Relaxed surfaces of MnGa3As4 (P-43m)

Miller indices refer to the conventional cell with roughly a = 5.7 Å. A slab's termination, or an adsorbate's site, needn't be the most stable one. Unless it was free, the lattice is the bulk crystal's, which may come from another functional.

A (110) slab (12 As, 9 Ga and 3 Mn atoms, net moment 12 μB), relaxed in r2SCAN with the first 8 atoms held:
24
Lattice="5.6831 0 0 0 8.0371 0 0 0 24.3301" pbc="T T F"
As 1.423 0 11.159
Ga 2.842 2.009 11.162
As 1.423 4.019 11.166
Ga 2.842 6.028 11.162
Mn 0 0 13.172
As 4.26 2.013 13.172
Ga 0 4.019 13.172
As 4.26 6.024 13.172
As 1.28 0 6.946
As 1.438 4.019 6.887
Ga 2.492 1.988 7.633
Ga 2.492 6.049 7.633
Mn 0.143 4.019 8.994
Ga 0.05 0 9.092
As 4.334 2.032 9.208
As 4.334 6.005 9.208
As 1.504 0 15.139
As 1.45 4.019 15.169
Ga 2.915 2.023 15.261
Ga 2.915 6.014 15.261
Ga 5.353 0 16.697
Mn 5.405 4.019 16.906
As 4.155 1.968 17.37
As 4.155 6.069 17.37

A (211) slab (20 As, 15 Ga and 5 Mn atoms, net moment 22 μB), relaxed in r2SCAN with the first 16 atoms held:
40
Lattice="8.0371 0 0 0 9.8434 0 0 0 24.7204" pbc="T T F"
Ga 2.009 6.562 10.62
Ga 6.028 6.562 10.62
As 2.006 9.022 10.618
As 6.032 9.022 10.618
Ga 0 0 11.78
Mn 4.019 0 11.78
As 0 2.459 11.785
As 4.019 2.465 11.78
Ga 2.009 3.281 12.94
Ga 6.028 3.281 12.94
As 2.013 5.74 12.938
As 6.024 5.74 12.938
Mn 0 6.562 14.1
Ga 4.019 6.562 14.1
As 0 9.028 14.1
As 4.019 9.022 14.105
As 0 9.354 6.774
As 4.019 9.058 6.966
Ga 0 7.402 7.927
Ga 2.024 0.143 8.195
Ga 6.013 0.143 8.195
As 2.025 2.56 8.17
As 6.012 2.56 8.17
Mn 4.019 8.146 9.164
Mn 0 3.134 9.383
Ga 4.019 3.178 9.427
As 4.019 5.737 9.36
As 0 5.668 9.479
As 2.081 2.415 15.277
As 5.956 2.415 15.277
Ga 1.954 9.783 15.296
Ga 6.083 9.783 15.296
Ga 0 3.345 15.883
Mn 4.019 3.595 16.246
As 0 5.619 16.595
As 4.019 6.039 16.59
Ga 1.863 7.053 17.066
Ga 6.174 7.053 17.066
As 1.26 9.263 17.683
As 6.777 9.263 17.683

A (331) slab (32 As, 24 Ga and 8 Mn atoms, net moment 32 μB), relaxed in r2SCAN with the first 24 atoms held:
64
Lattice="8.0371 0 0 4.0185 17.5164 0 0 0 25.0368" pbc="T T F"
As 8.037 11.066 11.049
As 2.013 2.302 11.051
As 6.024 2.302 11.051
As 4.019 11.065 11.056
Ga 4.019 3.688 11.378
Mn 8.037 3.688 11.378
Ga 6.028 12.446 11.378
Ga 10.046 12.446 11.378
As 2.013 7.834 12.355
As 6.024 7.834 12.355
As 4.019 16.596 12.36
As 8.037 16.598 12.353
Ga 2.009 0.461 12.682
Ga 6.028 0.461 12.682
Ga 4.019 9.219 12.682
Mn 8.037 9.219 12.682
As 4.019 4.613 13.656
As 8.037 4.611 13.664
As 6.024 13.365 13.659
As 10.05 13.365 13.659
Ga 2.009 5.992 13.985
Ga 6.028 5.992 13.985
Ga 4.019 14.751 13.985
Mn 8.037 14.751 13.985
As 1.962 3.085 7.067
As 6.075 3.085 7.067
Mn 4.019 4.271 7.627
Ga 8.037 4.097 7.982
As 8.037 17.357 8.13
As 1.97 8.581 8.16
As 6.067 8.581 8.16
As 8.037 0.049 8.756
Ga 2.177 1.306 8.774
Ga 5.86 1.306 8.774
Mn 4.019 9.683 9.002
Ga 8.037 9.594 9.109
As 4.019 5.514 9.741
As 8.037 5.61 9.85
As 6.015 14.4 9.895
As 10.059 14.4 9.895
Ga 2.044 6.979 9.999
Ga 5.993 6.979 9.999
Ga 8.037 15.833 10.008
Mn 4.019 15.65 10.106
As 2.041 1.405 14.937
As 5.996 1.405 14.937
Ga 6.002 11.353 14.855
Ga 10.072 11.353 14.855
As 4.019 10.061 15.087
As 8.037 10.112 15.175
Ga 8.037 2.721 15.314
Mn 4.019 2.835 15.479
Ga 6.029 16.743 15.995
Ga 10.045 16.743 15.995
Ga 8.037 7.913 16.172
As 2.026 6.741 16.407
As 6.011 6.741 16.407
As 4.019 15.423 16.361
As 8.037 15.487 16.4
Mn 4.019 8.121 16.572
Ga 1.978 4.53 17.448
Ga 6.059 4.53 17.448
As 8.037 3.206 17.767
As 4.019 3.401 17.962

A (221) slab (24 As, 18 Ga and 6 Mn atoms, net moment 24 μB), relaxed in r2SCAN with the first 20 atoms held:
48
Lattice="8.0371 0 0 4.0185 12.0556 0 0 0 25.1734" pbc="T T F"
Ga 2.009 6.028 10.456
Ga 6.028 6.028 10.456
As 2.013 1.337 10.929
As 6.024 1.337 10.929
Ga 4.019 2.679 11.403
Mn 8.037 2.679 11.403
As 4.019 10.048 11.881
As 8.037 10.05 11.874
Ga 6.028 11.386 12.35
Ga 10.046 11.386 12.35
As 6.024 6.695 12.823
As 10.05 6.695 12.823
Ga 4.019 8.037 13.298
Mn 8.037 8.037 13.298
As 4.019 3.353 13.768
As 8.037 3.35 13.776
Ga 2.009 4.688 14.245
Ga 6.028 4.688 14.245
As 6.024 12.053 14.717
As 10.05 12.053 14.717
As 1.961 2.502 6.992
As 6.076 2.502 6.992
As 8.037 11.263 7.747
Mn 4.019 3.532 7.793
Ga 8.037 3.407 7.995
As 4.019 11.406 8.41
Ga 2.178 0.597 8.549
Ga 5.859 0.597 8.549
As 6.014 8.156 9.235
As 10.06 8.156 9.235
Mn 4.019 9.358 9.531
Ga 8.037 9.566 9.457
As 4.019 4.689 9.959
As 8.037 4.742 9.991
Ga 8.037 1.322 15.251
Mn 4.019 1.384 15.403
Ga 6.003 9.916 15.665
Ga 10.072 9.916 15.665
As 4.019 8.603 15.768
As 8.037 8.649 15.887
Ga 8.037 6.358 16.633
As 2.023 5.161 16.741
As 6.014 5.161 16.741
Mn 4.019 6.512 17.031
Ga 1.991 2.863 17.559
Ga 6.046 2.863 17.559
As 8.037 1.52 17.732
As 4.019 1.667 17.959

A (110) slab (24 As, 18 Ga and 6 Mn atoms, net moment 24 μB), relaxed in r2SCAN:
48
Lattice="8.0371 0 0 0 11.3661 0 0 0 26.3431" pbc="T T F"
As 4.019 9.978 6.753
As 0 10.177 6.888
Ga 1.979 8.976 7.539
Ga 6.058 8.976 7.539
Mn 4.019 11.264 8.903
As 2.027 7.087 9.074
As 6.01 7.087 9.074
Ga 0 11.325 9.1
As 2.066 1.314 9.16
As 5.971 1.314 9.16
Mn 4.019 5.681 9.393
Ga 0 5.953 9.606
As 0 4.073 11.092
Ga 2.032 8.532 11.138
Ga 6.005 8.532 11.138
As 4.019 10.017 11.051
Ga 2.041 2.663 11.176
Ga 5.996 2.663 11.176
As 0 9.919 11.152
As 4.019 4.1 11.252
Mn 0 5.555 13.105
As 2.001 7.032 13.092
As 6.036 7.032 13.092
Ga 4.019 5.621 13.185
Mn 0 11.238 13.238
Ga 4.019 11.304 13.158
As 2.001 1.348 13.252
As 6.036 1.348 13.252
As 4.019 9.783 15.091
Ga 2.032 2.849 15.205
Ga 6.005 2.849 15.205
As 0 4.236 15.191
Ga 2.041 8.346 15.167
Ga 5.996 8.346 15.167
As 4.019 4.333 15.292
As 0 9.756 15.252
Ga 0 0.27 16.737
Mn 4.019 11.365 16.95
Ga 0 5.642 17.243
As 2.066 6.997 17.183
As 5.971 6.997 17.183
As 2.027 1.404 17.269
As 6.01 1.404 17.269
Mn 4.019 5.581 17.44
Ga 1.979 3.293 18.804
Ga 6.058 3.293 18.804
As 0 4.494 19.455
As 4.019 4.295 19.59
